Relaxed crystal structures

SrPd2In5 (Immm), relaxed in r2SCAN:
{"group": "Immm", "cell": {"a": 4.378, "b": 7.995, "c": 10.796}, "sites": [["Sr", "2a", 0, 0, 0], ["Pd", "4j", 0.5, 0, 0.2569], ["In", "2d", 0.5, 0, 0.5], ["In", "8l", 0, 0.1944, 0.3478]]}

LiSr3Pd (P-1), relaxed in r2SCAN:
{"group": "P-1", "cell": {"a": 6.981, "b": 7.481, "c": 7.812, "alpha": 108.18, "beta": 102.88, "gamma": 99.83}, "sites": [["Li", "2i", 0.0326, 0.0671, 0.3736], ["Sr", "2i", 0.1305, 0.3157, 0.0528], ["Sr", "2i", 0.2708, 0.5344, 0.6421], ["Sr", "2i", 0.4832, 0.9096, 0.245], ["Pd", "2i", 0.1254, 0.7284, 0.3563]]}

LiSr3Pd (Pnma), relaxed in r2SCAN:
{"group": "Pnma", "cell": {"a": 12.476, "b": 4.164, "c": 14.419}, "sites": [["Sr", "4c", 0.3567, 0.25, 0.4827], ["Sr", "4c", 0.0791, 0.25, 0.4128], ["Sr", "4c", 0.1683, 0.25, 0.7138], ["Pd", "4c", 0.3156, 0.25, 0.0548], ["Li", "4c", 0.0989, 0.25, 0.171]]}

Sr2PdGe (Amm2), relaxed in r2SCAN:
{"group": "Amm2", "cell": {"a": 4.588, "b": 4.791, "c": 10.555}, "sites": [["Sr", "2a", 0, 0, 0], ["Sr", "2b", 0.5, 0, 0.289], ["Pd", "2a", 0, 0, 0.6935], ["Ge", "2b", 0.5, 0, 0.5968]]}

NaSr2Pd (C2/m), relaxed in r2SCAN:
{"group": "C2/m", "cell": {"a": 14.911, "b": 4.176, "c": 9.593, "beta": 93.12}, "sites": [["Na", "4i", 0.1328, 0, 0.4753], ["Sr", "4i", 0.2719, 0, 0.8377], ["Sr", "4i", 0.4703, 0, 0.1908], ["Pd", "4i", 0.095, 0, 0.0313]]}

Sr2PdIn6 (P-3m1), relaxed in r2SCAN:
{"group": "P-3m1", "cell": {"a": 6.571, "c": 6.337}, "sites": [["Sr", "2d", "1/3", "2/3", 0.157], ["Pd", "1a", 0, 0, 0], ["In", "6i", 0.1713, 0.8287, 0.6863]]}
